Relaxed crystal structures

TlSO3F (Pnma), relaxed in HSE06:
{"group": "Pnma", "cell": {"a": 5.399, "b": 5.582, "c": 14.004}, "sites": [["Tl", "4c", 0.0634, 0.25, 0.1352], ["S", "4c", 0.4088, 0.25, 0.8725], ["O", "4c", 0.1684, 0.25, 0.9176], ["O", "8d", 0.0283, 0.5315, 0.3237], ["F", "4c", 0.094, 0.25, 0.5392]]}

KTl7S8O24F8 (Cm), relaxed in HSE06:
{"group": "Cm", "cell": {"a": 10.78, "b": 11.109, "c": 14.926, "beta": 111.09}, "sites": [["K", "2a", 0, 0, 0], ["Tl", "2a", 0.1471, 0, 0.7745], ["Tl", "2a", 0.5115, 0, 0.0029], ["Tl", "2a", 0.643, 0, 0.774], ["Tl", "4b", 0.0727, 0.2499, 0.5025], ["Tl", "4b", 0.205, 0.2497, 0.2706], ["S", "2a", 0.3406, 0, 0.5114], ["S", "2a", 0.4663, 0, 0.267], ["S", "2a", 0.8407, 0, 0.5085], ["S", "2a", 0.9652, 0, 0.2594], ["S", "4b", 0.2473, 0.2457, 0.0105], ["S", "4b", 0.3788, 0.2526, 0.7697], ["O", "2a", 0.0543, 0, 0.2067], ["O", "2a", 0.4837, 0, 0.5565], ["O", "2a", 0.5633, 0, 0.221], ["O", "2a", 0.9836, 0, 0.5538], ["O", "4b", 0.146, 0.2392, 0.0524], ["O", "4b", 0.2361, 0.2532, 0.7231], ["O", "4b", 0.2555, 0.3589, 0.9662], ["O", "4b", 0.2589, 0.1396, 0.9588], ["O", "4b", 0.2846, 0.1098, 0.4624], ["O", "4b", 0.2848, 0.3902, 0.4594], ["O", "4b", 0.4338, 0.1408, 0.8155], ["O", "4b", 0.4343, 0.3602, 0.8225], ["O", "4b", 0.46, 0.1098, 0.3163], ["O", "4b", 0.4642, 0.3902, 0.3102], ["F", "2a", 0.2929, 0, 0.6006], ["F", "2a", 0.3287, 0, 0.1789], ["F", "2a", 0.7921, 0, 0.5973], ["F", "2a", 0.8223, 0, 0.1765], ["F", "4b", 0.3816, 0.2438, 0.1018], ["F", "4b", 0.4294, 0.2579, 0.6819]]}

Tl7CuS8O24F8 (Cm), relaxed in HSE06:
{"group": "Cm", "cell": {"a": 10.706, "b": 11.324, "c": 15.178, "beta": 110.29}, "sites": [["Tl", "2a", 0, 0, 0], ["Tl", "2a", 0.1387, 0, 0.7486], ["Tl", "2a", 0.5086, 0, 0.9675], ["Tl", "4b", 0.0674, 0.256, 0.2475], ["Tl", "4b", 0.4274, 0.2461, 0.4741], ["Cu", "2a", 0.8339, 0, 0.7781], ["S", "2a", 0.1667, 0, 0.4837], ["S", "2a", 0.2982, 0, 0.2396], ["S", "2a", 0.6622, 0, 0.4744], ["S", "2a", 0.8001, 0, 0.2386], ["S", "4b", 0.2645, 0.246, 0.9897], ["S", "4b", 0.3694, 0.2458, 0.7296], ["O", "2a", 0.0708, 0, 0.5311], ["O", "2a", 0.1551, 0, 0.1942], ["O", "2a", 0.552, 0, 0.5079], ["O", "2a", 0.6571, 0, 0.1944], ["O", "4b", 0.1721, 0.1078, 0.4348], ["O", "4b", 0.1795, 0.3922, 0.4295], ["O", "4b", 0.1998, 0.1442, 0.9365], ["O", "4b", 0.2133, 0.359, 0.9505], ["O", "4b", 0.3399, 0.338, 0.7874], ["O", "4b", 0.3525, 0.1078, 0.2878], ["O", "4b", 0.3556, 0.3921, 0.2861], ["O", "4b", 0.3756, 0.132, 0.7712], ["O", "4b", 0.408, 0.2397, 0.0289], ["O", "4b", 0.4693, 0.2764, 0.6911], ["F", "2a", 0.3051, 0, 0.5679], ["F", "2a", 0.3502, 0, 0.1536], ["F", "2a", 0.7889, 0, 0.5688], ["F", "2a", 0.8501, 0, 0.1509], ["F", "4b", 0.2223, 0.2384, 0.0806], ["F", "4b", 0.2369, 0.2426, 0.6417]]}

Tl8TeS7O24F8 (Cm), relaxed in HSE06:
{"group": "Cm", "cell": {"a": 10.891, "b": 11.342, "c": 14.87, "beta": 110.6}, "sites": [["Tl", "2a", 0, 0, 0], ["Tl", "2a", 0.1346, 0, 0.7677], ["Tl", "2a", 0.4878, 0, 0.999], ["Tl", "2a", 0.6374, 0, 0.773], ["Tl", "4b", 0.0697, 0.2494, 0.2687], ["Tl", "4b", 0.4419, 0.2433, 0.5007], ["Te", "2a", 0.8113, 0, 0.2661], ["S", "2a", 0.1885, 0, 0.5114], ["S", "2a", 0.3076, 0, 0.2628], ["S", "2a", 0.6869, 0, 0.5023], ["S", "4b", 0.2623, 0.2521, 0.0066], ["S", "4b", 0.3939, 0.2513, 0.7636], ["O", "2a", 0.0894, 0, 0.5552], ["O", "2a", 0.166, 0, 0.2264], ["O", "2a", 0.5876, 0, 0.5456], ["O", "2a", 0.6367, 0, 0.2096], ["O", "4b", 0.1963, 0.3929, 0.453], ["O", "4b", 0.1976, 0.1075, 0.4628], ["O", "4b", 0.2053, 0.3583, 0.9564], ["O", "4b", 0.2067, 0.1431, 0.9606], ["O", "4b", 0.3673, 0.1074, 0.3094], ["O", "4b", 0.3828, 0.1438, 0.8116], ["O", "4b", 0.3833, 0.3657, 0.3233], ["O", "4b", 0.3851, 0.359, 0.8122], ["O", "4b", 0.4034, 0.2526, 0.0497], ["O", "4b", 0.4941, 0.2506, 0.7209], ["F", "2a", 0.3219, 0, 0.6017], ["F", "2a", 0.3415, 0, 0.1671], ["F", "2a", 0.8197, 0, 0.5923], ["F", "2a", 0.866, 0, 0.1597], ["F", "4b", 0.2171, 0.2554, 0.0978], ["F", "4b", 0.2616, 0.2526, 0.6727]]}

Cs4(TeO4)(SeO4) (P3m1), no spin, relaxed in HSE06:
{"group": "P3m1", "cell": {"a": 6.722, "c": 8.689}, "sites": [["Cs", "1a", 0, 0, 0], ["Cs", "1a", 0, 0, 0.4873], ["Cs", "1b", "1/3", "2/3", 0.8008], ["Cs", "1c", "2/3", "1/3", 0.1737], ["Se", "1b", "1/3", "2/3", 0.2783], ["O", "1b", "1/3", "2/3", 0.466], ["O", "3d", 0.2008, 0.7992, 0.2116], ["Te", "1c", "2/3", "1/3", 0.6984], ["O", "1c", "2/3", "1/3", 0.4915], ["O", "3d", 0.8124, 0.1876, 0.7731]]}

K3Ag(ClO4)4 (Pm), no spin, relaxed in HSE06:
{"group": "Pm", "cell": {"a": 8.804, "b": 5.665, "c": 7.421, "beta": 89.9}, "sites": [["Ag", "1a", 0.1754, 0, 0.2191], ["K", "1b", 0.319, 0.5, 0.6677], ["K", "1b", 0.8203, 0.5, 0.8441], ["K", "1a", 0.6788, 0, 0.3356], ["Cl", "1a", 0.066, 0, 0.6875], ["Cl", "1b", 0.4175, 0.5, 0.1842], ["Cl", "1b", 0.944, 0.5, 0.314], ["Cl", "1a", 0.5698, 0, 0.811], ["O", "1a", 0.1919, 0, 0.5618], ["O", "1b", 0.3009, 0.5, 0.0507], ["O", "1b", 0.8105, 0.5, 0.4253], ["O", "1a", 0.692, 0, 0.9396], ["O", "1a", 0.9253, 0, 0.5912], ["O", "1b", 0.565, 0.5, 0.1031], ["O", "1b", 0.0778, 0.5, 0.4218], ["O", "1a", 0.4265, 0, 0.9008], ["O", "2c", 0.0758, 0.207, 0.7988], ["O", "2c", 0.4017, 0.2923, 0.2971], ["O", "2c", 0.9424, 0.2922, 0.2001], ["O", "2c", 0.5828, 0.2069, 0.698]]}

LiTl7S8O24F8 (Cm), relaxed in HSE06:
{"group": "Cm", "cell": {"a": 10.842, "b": 11.206, "c": 14.925, "beta": 111.1}, "sites": [["Li", "2a", 0, 0, 0], ["Tl", "2a", 0.023, 0, 0.2637], ["Tl", "2a", 0.478, 0, 0.2548], ["Tl", "2a", 0.6341, 0, 0.0416], ["Tl", "4b", 0.0656, 0.2526, 0.7666], ["Tl", "4b", 0.2057, 0.2518, 0.5311], ["S", "2a", 0.33, 0, 0.767], ["S", "2a", 0.4793, 0, 0.5352], ["S", "2a", 0.8442, 0, 0.7866], ["S", "2a", 0.9705, 0, 0.5261], ["S", "4b", 0.2495, 0.255, 0.2752], ["S", "4b", 0.3784, 0.2554, 0.0199], ["O", "2a", 0.0653, 0, 0.4784], ["O", "2a", 0.4702, 0, 0.8215], ["O", "2a", 0.5679, 0, 0.4827], ["O", "2a", 0.9709, 0, 0.865], ["O", "4b", 0.151, 0.2691, 0.3186], ["O", "4b", 0.2367, 0.2605, 0.9824], ["O", "4b", 0.2486, 0.1397, 0.2324], ["O", "4b", 0.267, 0.3558, 0.2215], ["O", "4b", 0.2803, 0.109, 0.7157], ["O", "4b", 0.3133, 0.3911, 0.7326], ["O", "4b", 0.4376, 0.1553, 0.0795], ["O", "4b", 0.4419, 0.3689, 0.0544], ["O", "4b", 0.4658, 0.3911, 0.5759], ["O", "4b", 0.4785, 0.1089, 0.5861], ["F", "2a", 0.2658, 0, 0.8474], ["F", "2a", 0.3371, 0, 0.4526], ["F", "2a", 0.7435, 0, 0.8423], ["F", "2a", 0.8327, 0, 0.4395], ["F", "4b", 0.3844, 0.2528, 0.3658], ["F", "4b", 0.4145, 0.2339, 0.927]]}

Tl7AgS8O24F8 (Cm), relaxed in HSE06:
{"group": "Cm", "cell": {"a": 10.873, "b": 11.094, "c": 14.703, "beta": 110.49}, "sites": [["Tl", "2a", 0, 0, 0], ["Tl", "2a", 0.1317, 0, 0.7695], ["Tl", "2a", 0.4961, 0, 0.9901], ["Tl", "4b", 0.0611, 0.251, 0.2686], ["Tl", "4b", 0.4329, 0.2499, 0.5054], ["Ag", "2a", 0.6904, 0, 0.7808], ["S", "2a", 0.166, 0, 0.5008], ["S", "2a", 0.2942, 0, 0.2582], ["S", "2a", 0.6699, 0, 0.5275], ["S", "2a", 0.7925, 0, 0.2679], ["S", "4b", 0.2575, 0.2564, 0.9975], ["S", "4b", 0.392, 0.247, 0.7611], ["O", "2a", 0.0746, 0, 0.5522], ["O", "2a", 0.1529, 0, 0.2131], ["O", "2a", 0.6055, 0, 0.5985], ["O", "2a", 0.6519, 0, 0.2198], ["O", "4b", 0.1554, 0.3902, 0.4728], ["O", "4b", 0.1689, 0.11, 0.4498], ["O", "4b", 0.2021, 0.1438, 0.9535], ["O", "4b", 0.2039, 0.3633, 0.9423], ["O", "4b", 0.3457, 0.39, 0.3182], ["O", "4b", 0.3491, 0.11, 0.3075], ["O", "4b", 0.3785, 0.1435, 0.8154], ["O", "4b", 0.3814, 0.3623, 0.8036], ["O", "4b", 0.3982, 0.2565, 0.0445], ["O", "4b", 0.4946, 0.2407, 0.7206], ["F", "2a", 0.305, 0, 0.5855], ["F", "2a", 0.3418, 0, 0.1675], ["F", "2a", 0.8216, 0, 0.5925], ["F", "2a", 0.8462, 0, 0.1802], ["F", "4b", 0.2062, 0.2661, 0.0863], ["F", "4b", 0.2617, 0.2425, 0.6681]]}

Tl8SeS7O24F8 (Cm), relaxed in HSE06:
{"group": "Cm", "cell": {"a": 10.836, "b": 11.229, "c": 14.97, "beta": 110.88}, "sites": [["Tl", "2a", 0, 0, 0], ["Tl", "2a", 0.1344, 0, 0.769], ["Tl", "2a", 0.495, 0, 0.9973], ["Tl", "2a", 0.6368, 0, 0.7705], ["Tl", "4b", 0.0715, 0.2485, 0.269], ["Tl", "4b", 0.4386, 0.2472, 0.5003], ["Se", "2a", 0.8067, 0, 0.2623], ["S", "2a", 0.1808, 0, 0.5083], ["S", "2a", 0.3068, 0, 0.2626], ["S", "2a", 0.6803, 0, 0.5055], ["S", "4b", 0.2654, 0.2505, 0.0059], ["S", "4b", 0.3948, 0.2503, 0.7623], ["O", "2a", 0.0825, 0, 0.5528], ["O", "2a", 0.1644, 0, 0.2207], ["O", "2a", 0.5821, 0, 0.5499], ["O", "2a", 0.6484, 0, 0.2118], ["O", "4b", 0.1883, 0.3915, 0.4567], ["O", "4b", 0.1888, 0.1086, 0.4597], ["O", "4b", 0.209, 0.3585, 0.9564], ["O", "4b", 0.21, 0.1412, 0.9583], ["O", "4b", 0.3639, 0.1086, 0.3106], ["O", "4b", 0.3693, 0.3782, 0.3155], ["O", "4b", 0.386, 0.1418, 0.8107], ["O", "4b", 0.3876, 0.3591, 0.811], ["O", "4b", 0.4075, 0.251, 0.0502], ["O", "4b", 0.4932, 0.2497, 0.7179], ["F", "2a", 0.3162, 0, 0.5974], ["F", "2a", 0.3498, 0, 0.1715], ["F", "2a", 0.8155, 0, 0.5945], ["F", "2a", 0.8594, 0, 0.1654], ["F", "4b", 0.2181, 0.2518, 0.0951], ["F", "4b", 0.2596, 0.2511, 0.6732]]}

NaTl7S8O24F8 (Cm), relaxed in HSE06:
{"group": "Cm", "cell": {"a": 10.896, "b": 11.081, "c": 14.688, "beta": 110.36}, "sites": [["Na", "2a", 0, 0, 0], ["Tl", "2a", 0.2028, 0, 0.7979], ["Tl", "2a", 0.5637, 0, 0.0195], ["Tl", "2a", 0.6902, 0, 0.7858], ["Tl", "4b", 0.1354, 0.2484, 0.5183], ["Tl", "4b", 0.2623, 0.2515, 0.2808], ["S", "2a", 0.0276, 0, 0.2571], ["S", "2a", 0.4027, 0, 0.5308], ["S", "2a", 0.5291, 0, 0.2877], ["S", "2a", 0.905, 0, 0.519], ["S", "4b", 0.3057, 0.2494, 0.0265], ["S", "4b", 0.439, 0.2587, 0.7921], ["O", "2a", 0.045, 0, 0.568], ["O", "2a", 0.0819, 0, 0.1805], ["O", "2a", 0.5437, 0, 0.5754], ["O", "2a", 0.6181, 0, 0.2344], ["O", "4b", 0.0278, 0.3899, 0.3392], ["O", "4b", 0.047, 0.1099, 0.3125], ["O", "4b", 0.2032, 0.2476, 0.0673], ["O", "4b", 0.299, 0.2586, 0.7436], ["O", "4b", 0.3142, 0.1442, 0.9717], ["O", "4b", 0.3217, 0.3634, 0.9847], ["O", "4b", 0.3479, 0.1101, 0.4817], ["O", "4b", 0.3527, 0.3899, 0.4685], ["O", "4b", 0.491, 0.3646, 0.8491], ["O", "4b", 0.4937, 0.1453, 0.8352], ["F", "2a", 0.3559, 0, 0.6221], ["F", "2a", 0.3891, 0, 0.2048], ["F", "2a", 0.8496, 0, 0.6058], ["F", "2a", 0.8736, 0, 0.1996], ["F", "4b", 0.4352, 0.2401, 0.1195], ["F", "4b", 0.4929, 0.2707, 0.7047]]}
